Relaxed structures: P43212 SiO2(100) on R3m MoS2(0001)

2 cells of SiO2(100) on 14 of MoS2(0001), with [001] along [41-50]; the film is strained by −2.2% and −3.1% in the plane and +1.2% along its normal. The learned potential PET-MAD placed the film on the substrate, for up to three pairs of terminations. DFT then relaxed up to 6 Å on each side of the interface, with the rest of the substrate held and the rest of the film rigid, and the same atoms of each slab alone.

The interface (56 Mo, 120 O, 112 S and 60 Si atoms), relaxed in r2SCAN+rVV10:
348
Lattice="-1.5888 8.2555 0 -14.299 -2.7519 0 0 0 56" pbc="T T F"
S -12.712 -1.825 7.236
S -9.535 -1.825 7.236
S -14.301 0.926 7.236
S -11.123 0.926 7.236
S -7.946 0.927 7.236
S -4.768 0.926 7.236
S -1.591 0.927 7.236
S -12.712 3.678 7.236
S -9.535 3.678 7.236
S -6.357 3.678 7.236
S -3.18 3.678 7.236
S -7.946 6.43 7.236
S -4.768 6.43 7.236
S -1.591 6.43 7.236
Mo -12.713 0.008 8.79
Mo -9.535 0.009 8.79
Mo -6.358 0.009 8.79
Mo -3.18 0.009 8.79
Mo -0.002 0.009 8.79
Mo -14.301 2.76 8.79
Mo -11.124 2.76 8.79
Mo -7.946 2.76 8.79
Mo -4.769 2.76 8.79
Mo -1.591 2.76 8.79
Mo -12.713 5.512 8.79
Mo -9.535 5.512 8.79
Mo -6.358 5.512 8.79
Mo -3.18 5.512 8.79
S -12.712 -1.824 10.344
S -9.535 -1.824 10.344
S -14.301 0.928 10.344
S -11.123 0.928 10.344
S -7.946 0.928 10.344
S -4.768 0.928 10.344
S -1.591 0.928 10.344
S -12.712 3.679 10.344
S -9.535 3.679 10.344
S -6.357 3.679 10.344
S -3.179 3.679 10.344
S -7.946 6.431 10.344
S -4.768 6.431 10.344
S -1.591 6.431 10.344
S -12.71 0 13.379
S -9.533 0 13.379
S -6.355 0 13.379
S -3.178 0 13.379
S 0 0 13.379
S -14.299 2.752 13.379
S -11.121 2.752 13.379
S -7.944 2.752 13.379
S -4.766 2.752 13.379
S -1.589 2.752 13.379
S -12.71 5.504 13.379
S -9.533 5.504 13.379
S -6.355 5.504 13.379
S -3.178 5.504 13.379
Mo -14.299 -0.917 14.933
Mo -11.121 -0.917 14.933
Mo -7.944 -0.917 14.933
Mo -4.766 -0.917 14.933
Mo -12.71 1.835 14.933
Mo -9.533 1.835 14.933
Mo -6.355 1.835 14.933
Mo -3.178 1.835 14.933
Mo -14.299 4.586 14.933
Mo -11.121 4.586 14.933
Mo -7.944 4.586 14.933
Mo -4.766 4.586 14.933
Mo -1.589 4.586 14.933
Mo -3.178 7.338 14.933
S -12.71 0 16.489
S -9.533 0 16.489
S -6.355 0 16.489
S -3.178 0 16.489
S 0 0 16.489
S -14.299 2.752 16.489
S -11.121 2.752 16.489
S -7.944 2.752 16.489
S -4.766 2.752 16.489
S -1.589 2.752 16.489
S -12.71 5.504 16.489
S -9.533 5.504 16.489
S -6.355 5.504 16.489
S -3.178 5.504 16.489
S -14.299 -0.917 19.582
S -11.121 -0.917 19.582
S -7.944 -0.917 19.582
S -4.766 -0.917 19.582
S -12.71 1.835 19.582
S -9.533 1.835 19.582
S -6.355 1.835 19.582
S -3.178 1.835 19.582
S -14.299 4.586 19.582
S -11.121 4.586 19.582
S -7.944 4.586 19.582
S -4.766 4.586 19.582
S -1.589 4.586 19.582
S -3.178 7.338 19.582
Mo -12.71 -1.835 21.136
Mo -9.533 -1.835 21.136
Mo -14.299 0.917 21.136
Mo -11.121 0.917 21.136
Mo -7.944 0.917 21.136
Mo -4.766 0.917 21.136
Mo -1.589 0.917 21.136
Mo -12.71 3.669 21.136
Mo -9.533 3.669 21.136
Mo -6.355 3.669 21.136
Mo -3.178 3.669 21.136
Mo -7.944 6.421 21.136
Mo -4.766 6.421 21.136
Mo -1.589 6.421 21.136
S -14.299 -0.917 22.691
S -11.121 -0.917 22.691
S -7.944 -0.917 22.691
S -4.766 -0.917 22.691
S -12.71 1.835 22.691
S -9.533 1.835 22.691
S -6.355 1.835 22.691
S -3.178 1.835 22.691
S -14.299 4.586 22.691
S -11.121 4.586 22.691
S -7.944 4.586 22.691
S -4.766 4.586 22.691
S -1.589 4.586 22.691
S -3.178 7.338 22.691
S -12.72 -1.791 25.719
S -9.507 -1.792 25.72
S -4.764 0.911 25.725
S -12.722 3.694 25.699
S -9.5 3.666 25.725
S -6.395 3.684 25.747
S -7.913 6.431 25.729
S -1.6 6.454 25.726
S -14.308 0.93 25.752
S -11.114 0.934 25.78
S -7.953 0.923 25.799
S -1.588 0.955 25.802
S -3.154 3.703 25.779
S -4.771 6.461 25.765
Mo -4.801 2.765 27.242
Mo -12.694 5.532 27.245
Mo -14.275 -2.746 27.294
Mo -12.724 0.03 27.311
Mo -9.535 -0.007 27.342
Mo -6.342 -0.022 27.305
Mo -3.188 0.024 27.334
Mo -14.31 2.785 27.281
Mo -11.122 2.819 27.261
Mo -7.952 2.766 27.347
Mo -1.556 2.786 27.35
Mo -9.509 5.507 27.262
Mo -6.357 5.517 27.32
Mo -3.174 5.573 27.308
S -12.664 -1.844 28.783
S -4.791 0.947 28.783
S -12.732 3.726 28.816
S -9.544 3.713 28.848
S -3.231 3.702 28.823
S -11.093 6.377 28.822
S -7.939 0.841 28.907
S -14.276 0.992 28.863
S -11.134 1.043 28.873
S -6.361 3.681 28.878
S -7.949 6.404 28.874
S -1.562 6.447 28.871
S -4.776 6.455 28.877
S -1.52 0.936 28.954
O -11.097 -1.135 30.636
O -4.747 -0.455 30.721
O -14.618 2.785 31.006
Si -3.273 3.365 31.044
O -8.075 4.181 31.001
Si -11.021 1.769 31.116
O -1.751 2.907 31.248
O -13.761 -1.158 31.284
O -9.453 1.509 31.349
Si -1.023 1.486 31.272
O -4.328 2.22 31.287
Si -8.122 0.644 31.416
O -11.26 3.298 31.472
Si -5.078 0.762 31.633
O -6.681 1.26 31.567
Si -12.192 -0.753 31.668
O -3.55 4.755 31.734
O -12.177 0.91 31.788
O -8.441 -0.626 32.289
O -1.777 0.554 32.307
Si -7.576 4.605 32.417
O -6.019 5.094 32.443
Si -14.651 3.313 32.475
O -1.529 7.165 32.789
Si -11.727 3.934 32.929
O -13.3 4.127 32.936
Si -4.552 5.123 32.997
O -10.96 5.326 33.087
O -8.337 5.879 33.119
O -11.97 -1.256 33.163
O -4.705 0.484 33.158
Si -9.81 6.407 33.373
Si -2.896 7.664 33.411
O -4.064 6.561 33.502
O -14.911 2.192 33.64
O -7.706 3.44 33.578
O -11.31 2.919 34.124
O -4.366 4.007 34.151
O -13.833 -0.004 34.547
Si -12.367 -0.645 34.586
Si -5.161 0.737 34.659
O -6.637 1.338 34.696
O -8.367 -1.331 34.898
O -1.169 0.03 34.895
Si -14.861 1.19 34.871
Si -7.691 2.534 34.889
O -1.999 3.23 35.012
O -11.284 0.438 35.072
O -9.124 1.821 35.056
Si -10.708 1.932 35.249
Si -3.567 3.206 35.301
O -5.14 -0.652 35.446
O -4.047 1.671 35.352
O -12.341 -1.926 35.535
O -14.452 1.908 36.269
O -7.303 3.284 36.269
Si -10.085 6.363 36.422
Si -2.936 7.739 36.422
O -11.504 5.66 36.601
O -4.355 7.035 36.601
O -11.06 2.416 36.746
O -3.91 3.792 36.746
O -9.013 5.212 36.727
O -1.863 6.588 36.727
Si -13.086 5.743 36.751
Si -5.936 7.119 36.751
O -13.591 4.248 36.964
O -6.441 5.624 36.964
Si -14.768 3.189 37.18
Si -7.618 4.565 37.18
O -8.348 -0.663 37.437
O -1.199 0.713 37.437
O -11.856 -1.617 38.035
O -4.707 -0.241 38.035
Si -10.843 2.05 38.294
Si -3.693 3.426 38.294
O -9.356 1.506 38.514
O -2.207 2.882 38.514
Si -8.334 0.302 38.721
Si -1.184 1.678 38.721
O -14.829 2.759 38.726
O -7.679 4.135 38.726
O -11.897 0.934 38.758
O -4.747 2.31 38.758
O -14.042 -0.413 38.858
O -6.893 0.963 38.858
Si -12.465 -0.536 39.05
Si -5.315 0.84 39.05
O -11.022 3.359 39.205
O -3.872 4.735 39.205
O -8.719 -0.481 40.073
O -1.57 0.895 40.073
Si -14.672 3.319 40.224
Si -7.523 4.695 40.224
O -13.257 4.028 40.411
O -6.107 5.403 40.411
O -8.601 5.844 40.517
O -1.451 7.22 40.517
O -12.115 -0.997 40.551
O -4.966 0.379 40.551
Si -11.675 3.941 40.556
Si -4.526 5.317 40.556
O -11.169 5.435 40.774
O -4.019 6.811 40.774
Si -9.99 6.493 40.984
Si -2.84 7.869 40.984
O -14.822 2.092 41.241
O -7.672 3.468 41.241
O -11.316 3.042 41.84
O -4.167 4.418 41.84
Si -12.329 -0.623 42.097
Si -5.18 0.753 42.097
O -13.815 -0.077 42.318
O -6.666 1.299 42.318
O -8.328 -1.338 42.53
O -1.178 0.038 42.53
Si -14.837 1.126 42.524
Si -7.688 2.502 42.524
O -11.27 0.49 42.555
O -4.121 1.866 42.555
O -9.129 1.843 42.659
O -1.98 3.218 42.659
Si -10.707 1.961 42.853
Si -3.557 3.337 42.853
O -12.154 -1.931 43.01
O -5.005 -0.555 43.01
O -14.449 2.07 43.804
O -7.3 3.446 43.804
Si -9.972 6.584 44.104
Si -2.823 7.96 44.104
Si -13.027 5.929 44.359
O -11.42 5.938 44.426
Si -5.877 7.305 44.359
O -4.27 7.314 44.426
O -11.056 2.23 44.452
O -3.906 3.606 44.452
O -8.903 5.44 44.502
O -1.754 6.816 44.502
Si -14.653 3.305 44.835
O -13.485 4.439 44.752
Si -7.504 4.681 44.835
O -6.335 5.815 44.752
O -8.151 -0.344 45.021
O -1.001 1.032 45.021
O -12.006 -1.039 45.138
O -4.856 0.337 45.138
Si -10.862 2.095 46.078
Si -3.712 3.471 46.078
O -9.254 1.725 46.294
O -14.595 2.724 46.323
O -2.105 3.101 46.294
O -7.446 4.1 46.323
Si -8.199 0.501 46.419
Si -1.05 1.877 46.419
Si -12.207 -0.728 46.678
Si -5.058 0.648 46.678
O -11.399 3.556 46.687
O -4.249 4.932 46.687
O -11.614 0.807 46.83
O -4.465 2.183 46.83
O -13.827 -0.637 46.954
O -6.678 0.739 46.954
O -11.444 -2.125 47.292
O -4.294 -0.749 47.292
O -8.864 -0.555 47.549
O -1.715 0.82 47.549
Si -12.284 4.639 47.63
Si -5.135 6.015 47.63
O -15.649 4.511 47.84
O -8.5 5.887 47.84
Si -14.743 3.017 47.941
Si -7.594 4.393 47.941
Si -9.986 6.269 48.017
Si -2.837 7.645 48.017
O -13.324 3.73 48.409
O -6.174 5.106 48.409
O -11.057 5.266 48.57
O -3.907 6.642 48.57
O -8.238 3.326 48.824
O -1.089 4.702 48.824

The strained slab of P43212 SiO2(100) alone (120 O and 60 Si atoms), relaxed in r2SCAN+rVV10:
180
Lattice="-1.5888 8.2555 0 -14.299 -2.7519 0 0 0 32" pbc="T T F"
O -11.246 -1.52 6.859
O -4.096 -0.144 6.859
O -9.37 1.343 7.079
O -2.221 2.718 7.079
O -13.846 -0.628 7.236
O -6.696 0.747 7.236
Si -10.747 1.872 7.606
Si -3.597 3.248 7.606
Si -12.259 -0.755 7.701
Si -5.109 0.62 7.701
O -11.982 0.967 7.783
O -4.832 2.343 7.782
Si -7.999 1.204 8.014
Si -0.85 2.58 8.014
O -10.849 3.361 8.102
O -3.7 4.737 8.102
O -15.004 1.492 8.37
O -7.854 2.868 8.37
O -13.363 3.772 8.667
O -6.213 5.148 8.667
O -8.802 5.656 8.814
O -1.653 7.032 8.814
O -8.424 -0.118 8.967
O -1.274 1.258 8.967
Si -14.825 3.079 8.954
Si -7.676 4.455 8.954
Si -11.863 4.108 9.211
Si -4.714 5.484 9.211
O -12.308 -1.072 9.325
O -5.159 0.304 9.325
O -11.331 5.632 9.356
O -4.182 7.007 9.355
Si -9.978 6.575 9.562
Si -2.828 7.951 9.562
O -14.88 2.733 10.499
O -7.73 4.109 10.499
O -11.614 3.306 10.618
O -4.465 4.682 10.618
Si -12.472 -0.514 10.809
Si -5.322 0.862 10.809
O -13.978 0.105 10.893
O -6.828 1.481 10.893
O -11.444 0.701 11.148
O -4.294 2.077 11.148
O -8.264 -1.465 11.191
O -1.114 -0.09 11.191
O -9.307 2.128 11.184
O -2.158 3.505 11.184
Si -14.955 1.325 11.271
Si -7.806 2.701 11.271
Si -10.887 2.168 11.53
Si -3.737 3.544 11.53
O -12.21 -1.743 11.838
O -5.06 -0.368 11.838
O -14.445 1.951 12.629
O -7.295 3.327 12.629
Si -10.078 6.406 12.783
Si -2.928 7.782 12.783
O -11.497 5.702 12.962
O -4.347 7.078 12.962
O -11.053 2.459 13.107
O -3.903 3.835 13.107
O -9.005 5.255 13.088
Si -13.078 5.786 13.111
O -1.856 6.631 13.088
Si -5.929 7.162 13.111
O -13.583 4.291 13.325
O -6.434 5.667 13.325
Si -14.76 3.232 13.541
Si -7.611 4.608 13.541
O -8.341 -0.62 13.798
O -1.191 0.756 13.798
O -11.849 -1.574 14.396
O -4.699 -0.198 14.396
Si -10.835 2.093 14.655
Si -3.686 3.469 14.655
O -9.349 1.549 14.875
O -2.199 2.925 14.875
Si -8.326 0.345 15.082
O -11.889 0.977 15.118
Si -1.177 1.721 15.082
O -4.739 2.353 15.118
O -14.821 2.802 15.087
O -7.672 4.178 15.087
O -14.035 -0.37 15.219
O -6.885 1.005 15.219
Si -12.457 -0.493 15.411
Si -5.308 0.883 15.411
O -11.014 3.402 15.566
O -3.865 4.778 15.566
O -8.712 -0.438 16.434
O -1.562 0.938 16.434
Si -14.665 3.362 16.585
Si -7.516 4.738 16.585
O -13.249 4.07 16.771
O -6.1 5.446 16.771
O -12.108 -0.954 16.912
O -4.958 0.422 16.912
Si -11.668 3.983 16.917
Si -4.518 5.359 16.917
O -8.593 5.887 16.878
O -1.444 7.263 16.878
O -11.161 5.478 17.135
O -4.012 6.854 17.135
Si -9.982 6.536 17.345
Si -2.833 7.912 17.345
O -14.814 2.135 17.602
O -7.665 3.511 17.602
O -11.309 3.085 18.201
O -4.159 4.461 18.201
Si -12.322 -0.58 18.458
Si -5.172 0.795 18.458
O -13.808 -0.034 18.678
O -6.658 1.342 18.678
O -8.32 -1.295 18.891
O -1.171 0.081 18.891
O -11.263 0.533 18.916
Si -14.83 1.169 18.885
O -4.113 1.909 18.916
Si -7.68 2.545 18.885
O -9.122 1.885 19.02
O -1.972 3.261 19.02
Si -10.699 2.004 19.214
Si -3.55 3.38 19.214
O -12.147 -1.888 19.37
O -4.997 -0.512 19.37
O -14.442 2.112 20.165
O -7.292 3.489 20.165
Si -9.965 6.627 20.465
Si -2.815 8.002 20.465
Si -13.019 5.972 20.72
Si -5.87 7.348 20.72
O -11.048 2.273 20.813
O -3.899 3.649 20.813
O -11.412 5.981 20.787
O -4.263 7.357 20.787
O -8.896 5.483 20.863
O -1.746 6.859 20.863
O -13.477 4.482 21.113
O -6.328 5.858 21.113
Si -14.646 3.348 21.196
Si -7.496 4.724 21.196
O -8.143 -0.301 21.382
O -0.994 1.075 21.382
O -11.998 -0.997 21.499
O -4.849 0.379 21.499
Si -10.854 2.138 22.439
Si -3.704 3.514 22.439
O -9.247 1.768 22.655
O -14.588 2.767 22.684
O -2.097 3.143 22.655
O -7.438 4.143 22.684
Si -8.192 0.544 22.78
Si -1.042 1.92 22.78
Si -12.2 -0.685 23.039
Si -5.05 0.691 23.039
O -11.391 3.599 23.048
O -4.242 4.975 23.048
O -11.607 0.85 23.191
O -4.457 2.226 23.191
O -13.82 -0.594 23.315
O -6.67 0.782 23.315
O -11.436 -2.082 23.653
O -4.287 -0.706 23.653
O -8.857 -0.513 23.91
O -1.707 0.863 23.91
Si -12.277 4.682 23.991
Si -5.127 6.058 23.991
O -15.642 4.554 24.201
O -8.492 5.93 24.201
Si -14.736 3.06 24.302
Si -7.587 4.436 24.302
Si -9.979 6.312 24.378
Si -2.829 7.688 24.378
O -13.316 3.773 24.77
O -6.167 5.149 24.77
O -11.049 5.309 24.931
O -3.9 6.685 24.931
O -8.231 3.369 25.185
O -1.081 4.745 25.185

The interface (56 Mo, 120 O, 112 S and 60 Si atoms), relaxed in r2SCAN+rVV10:
348
Lattice="-1.5888 8.2555 0 -14.299 -2.7519 0 0 0 56" pbc="T T F"
S -12.712 -1.825 7.258
S -9.535 -1.825 7.258
S -14.301 0.926 7.258
S -11.123 0.926 7.258
S -7.946 0.927 7.258
S -4.768 0.926 7.258
S -1.591 0.927 7.258
S -12.712 3.678 7.258
S -9.535 3.678 7.258
S -6.357 3.678 7.258
S -3.18 3.678 7.258
S -7.946 6.43 7.258
S -4.768 6.43 7.258
S -1.591 6.43 7.258
Mo -12.713 0.008 8.812
Mo -9.535 0.009 8.812
Mo -6.358 0.009 8.812
Mo -3.18 0.009 8.812
Mo -0.002 0.009 8.812
Mo -14.301 2.76 8.812
Mo -11.124 2.76 8.812
Mo -7.946 2.76 8.812
Mo -4.769 2.76 8.812
Mo -1.591 2.76 8.812
Mo -12.713 5.512 8.812
Mo -9.535 5.512 8.812
Mo -6.358 5.512 8.812
Mo -3.18 5.512 8.812
S -12.712 -1.824 10.366
S -9.535 -1.824 10.366
S -14.301 0.928 10.366
S -11.123 0.928 10.366
S -7.946 0.928 10.366
S -4.768 0.928 10.366
S -1.591 0.928 10.366
S -12.712 3.679 10.366
S -9.535 3.679 10.366
S -6.357 3.679 10.366
S -3.179 3.679 10.366
S -7.946 6.431 10.366
S -4.768 6.431 10.366
S -1.591 6.431 10.366
S -12.71 0 13.401
S -9.533 0 13.401
S -6.355 0 13.401
S -3.178 0 13.401
S 0 0 13.401
S -14.299 2.752 13.401
S -11.121 2.752 13.401
S -7.944 2.752 13.401
S -4.766 2.752 13.401
S -1.589 2.752 13.401
S -12.71 5.504 13.401
S -9.533 5.504 13.401
S -6.355 5.504 13.401
S -3.178 5.504 13.401
Mo -14.299 -0.917 14.955
Mo -11.121 -0.917 14.955
Mo -7.944 -0.917 14.955
Mo -4.766 -0.917 14.955
Mo -12.71 1.835 14.955
Mo -9.533 1.835 14.955
Mo -6.355 1.835 14.955
Mo -3.178 1.835 14.955
Mo -14.299 4.586 14.955
Mo -11.121 4.586 14.955
Mo -7.944 4.586 14.955
Mo -4.766 4.586 14.955
Mo -1.589 4.586 14.955
Mo -3.178 7.338 14.955
S -12.71 0 16.51
S -9.533 0 16.51
S -6.355 0 16.51
S -3.178 0 16.51
S 0 0 16.51
S -14.299 2.752 16.51
S -11.121 2.752 16.51
S -7.944 2.752 16.51
S -4.766 2.752 16.51
S -1.589 2.752 16.51
S -12.71 5.504 16.51
S -9.533 5.504 16.51
S -6.355 5.504 16.51
S -3.178 5.504 16.51
S -14.299 -0.917 19.604
S -11.121 -0.917 19.604
S -7.944 -0.917 19.604
S -4.766 -0.917 19.604
S -12.71 1.835 19.604
S -9.533 1.835 19.604
S -6.355 1.835 19.604
S -3.178 1.835 19.604
S -14.299 4.586 19.604
S -11.121 4.586 19.604
S -7.944 4.586 19.604
S -4.766 4.586 19.604
S -1.589 4.586 19.604
S -3.178 7.338 19.604
Mo -12.71 -1.835 21.158
Mo -9.533 -1.835 21.158
Mo -14.299 0.917 21.158
Mo -11.121 0.917 21.158
Mo -7.944 0.917 21.158
Mo -4.766 0.917 21.158
Mo -1.589 0.917 21.158
Mo -12.71 3.669 21.158
Mo -9.533 3.669 21.158
Mo -6.355 3.669 21.158
Mo -3.178 3.669 21.158
Mo -7.944 6.421 21.158
Mo -4.766 6.421 21.158
Mo -1.589 6.421 21.158
S -14.299 -0.917 22.713
S -11.121 -0.917 22.713
S -7.944 -0.917 22.713
S -4.766 -0.917 22.713
S -12.71 1.835 22.713
S -9.533 1.835 22.713
S -6.355 1.835 22.713
S -3.178 1.835 22.713
S -14.299 4.586 22.713
S -11.121 4.586 22.713
S -7.944 4.586 22.713
S -4.766 4.586 22.713
S -1.589 4.586 22.713
S -3.178 7.338 22.713
S -9.545 -1.829 25.717
S -7.952 0.887 25.688
S -9.563 3.684 25.702
S -7.904 6.402 25.721
S -12.716 -1.785 25.765
S -11.158 0.929 25.783
S -4.732 0.917 25.751
S -1.59 0.946 25.774
S -12.745 3.692 25.755
S -6.325 3.656 25.776
S -4.741 6.413 25.792
S -1.604 6.415 25.793
S -14.3 0.92 25.85
S -3.171 3.672 25.851
Mo -7.989 2.73 27.228
Mo -14.287 -2.736 27.309
Mo -9.531 -0.015 27.278
Mo -6.34 -0.026 27.265
Mo -3.175 -0.012 27.338
Mo -11.132 2.802 27.291
Mo -12.715 5.533 27.301
Mo -9.524 5.523 27.265
Mo -6.348 5.512 27.324
Mo -12.692 -0.004 27.384
Mo -4.771 2.7 27.352
Mo -1.598 2.737 27.382
Mo -14.298 2.798 27.351
Mo -3.183 5.524 27.387
S -7.95 0.885 28.738
S -9.515 -1.832 28.843
S -1.565 0.88 28.836
S -6.448 3.587 28.84
S -9.529 3.696 28.825
S -7.943 6.432 28.848
S -12.688 -1.854 28.9
S -4.79 0.85 28.882
S -14.268 0.97 28.921
S -11.059 1.016 28.889
S -12.69 3.733 28.883
S -4.791 6.444 28.934
S -1.577 6.475 28.908
S -3.221 3.653 28.973
O -7.801 -0.953 30.589
O -2.76 7.775 30.917
O -11.271 -1.81 31.007
O -4.674 -0.858 30.958
Si -6.628 3.005 31.037
Si -13.986 0.774 31.181
Si -3.523 3.063 31.237
O -14.455 -0.711 31.317
O -7.409 1.686 31.344
O -2.686 1.749 31.256
O -5.08 2.794 31.309
Si -10.966 1.509 31.384
O -12.426 0.905 31.488
Si -8.103 0.185 31.591
O -9.703 0.635 31.564
O -7.246 4.318 31.645
Si -1.314 0.88 31.65
O -14.78 1.988 31.811
O -10.923 2.939 32.076
O -3.136 4.215 32.226
O -14.183 4.492 32.309
Si -13.171 5.787 32.382
Si -6.011 7.16 32.479
O -4.665 6.27 32.818
Si -14.823 3.198 32.958
O -7.781 -0.152 33.122
O -9.332 4.765 33.12
Si -7.739 4.859 33.123
O -1.313 0.824 33.242
O -11.87 5.175 33.189
Si -10.753 4.057 33.302
Si -3.438 5.416 33.309
O -7.187 6.331 33.3
O -4.276 0.265 33.378
O -2.045 6.212 33.385
O -12.23 -1.438 33.507
O -10.117 -0.059 34.326
O -14.023 2.661 34.268
O -7.132 3.889 34.257
Si -8.534 0.091 34.511
Si -1.428 1.568 34.643
O -0.726 3.023 34.629
Si -11.582 -0.594 34.711
Si -4.312 0.948 34.819
O -10.826 3.342 34.755
O -3.71 4.748 34.761
O -5.589 1.915 34.885
O -12.467 0.721 35.006
O -8.241 1.607 34.973
O -2.972 1.833 35.007
Si -13.94 1.329 35.192
Si -6.997 2.604 35.211
O -7.945 -0.98 35.54
O -0.707 0.543 35.638
O -11.482 -1.449 36.065
O -4.333 -0.073 36.065
Si -10.769 3.778 36.324
Si -3.62 5.154 36.324
O -9.591 4.835 36.544
O -2.441 6.211 36.544
O -14.207 1.64 36.755
O -7.058 3.016 36.755
O -12.162 4.423 36.787
O -5.012 5.799 36.787
Si -9.088 6.332 36.751
Si -1.938 7.708 36.751
O -14.654 4.878 36.887
O -7.505 6.254 36.887
Si -13.235 5.577 37.079
Si -6.085 6.953 37.079
O -10.449 2.496 37.234
O -3.3 3.872 37.234
O -8.148 -1.339 38.103
O -0.998 0.037 38.103
Si -13.854 1.178 38.254
Si -6.705 2.554 38.254
O -12.277 1.046 38.44
O -5.127 2.422 38.44
O -14.429 -0.289 38.547
O -7.279 1.087 38.547
O -11.493 -2.121 38.58
O -4.343 -0.745 38.58
Si -10.841 1.714 38.586
Si -3.691 3.089 38.586
O -9.815 0.514 38.803
O -2.666 1.89 38.803
Si -8.328 -0.031 39.013
Si -1.178 1.345 39.013
O -14.448 2.262 39.271
O -7.299 3.638 39.271
O -10.841 2.681 39.869
O -3.691 4.057 39.869
Si -13.142 5.709 40.127
Si -5.992 7.085 40.127
O -14.319 4.65 40.347
O -7.169 6.026 40.347
O -8.102 -0.398 40.56
O -0.953 0.978 40.56
Si -14.821 3.154 40.554
Si -7.672 4.529 40.554
O -11.745 5.068 40.584
O -4.596 6.444 40.584
O -9.255 4.607 40.689
O -2.106 5.983 40.689
Si -10.676 3.911 40.883
Si -3.526 5.287 40.883
O -11.876 -1.268 41.039
O -4.726 0.108 41.039
O -14.174 2.57 41.907
O -7.024 3.946 41.907
Si -8.465 0.054 42.06
Si -1.315 1.43 42.06
O -10.044 0.181 42.239
O -2.894 1.557 42.239
Si -11.481 -0.484 42.389
Si -4.331 0.892 42.389
O -7.896 1.521 42.366
O -0.747 2.897 42.366
O -10.835 3.357 42.384
O -3.685 4.733 42.384
O -12.505 0.717 42.602
O -5.355 2.093 42.602
Si -13.991 1.264 42.819
Si -6.841 2.64 42.819
O -7.871 -1.032 43.075
O -0.721 0.344 43.075
O -11.573 -1.489 43.655
O -4.423 -0.113 43.655
Si -10.989 3.839 43.925
Si -3.839 5.215 43.925
O -12.516 4.289 44.274
O -9.96 5.032 44.318
O -5.367 5.665 44.274
O -2.81 6.407 44.318
O -14.204 1.61 44.391
O -7.055 2.986 44.391
Si -9.337 6.491 44.51
Si -2.187 7.867 44.51
Si -13.373 5.599 44.769
Si -6.223 6.975 44.769
O -10.562 2.569 44.875
O -3.412 3.945 44.875
O -14.925 5.109 44.929
O -7.775 6.485 44.929
O -8.81 -0.723 45.329
O -1.661 0.653 45.329
Si -13.976 1.458 45.977
Si -6.827 2.834 45.977
O -12.839 6.088 46.206
O -5.69 7.464 46.206
Si -8.652 0.474 46.321
Si -1.502 1.85 46.321
O -14.492 -0.043 46.385
O -7.343 1.333 46.385
O -12.452 1.576 46.395
Si -11.025 2.245 46.395
O -5.302 2.952 46.395
Si -3.876 3.62 46.395
O -14.903 2.5 46.74
O -7.754 3.875 46.74
O -9.518 5.848 46.814
O -2.368 7.224 46.814
O -9.961 1.108 46.953
O -2.811 2.484 46.953
O -11.031 3.581 47.262
O -3.882 4.957 47.262
Si -15.337 3.779 47.612
Si -8.188 5.155 47.612
Si -11.692 -2.136 47.822
Si -4.543 -0.76 47.822
Si -10.548 5.001 47.879
Si -3.398 6.377 47.879
O -14.07 4.652 47.953
O -6.921 6.028 47.953
O -12.509 -0.893 48.263
O -5.359 0.483 48.263
O -11.76 5.818 48.462
O -4.611 7.194 48.462
O -9.2 4.649 48.791
O -2.05 6.025 48.791
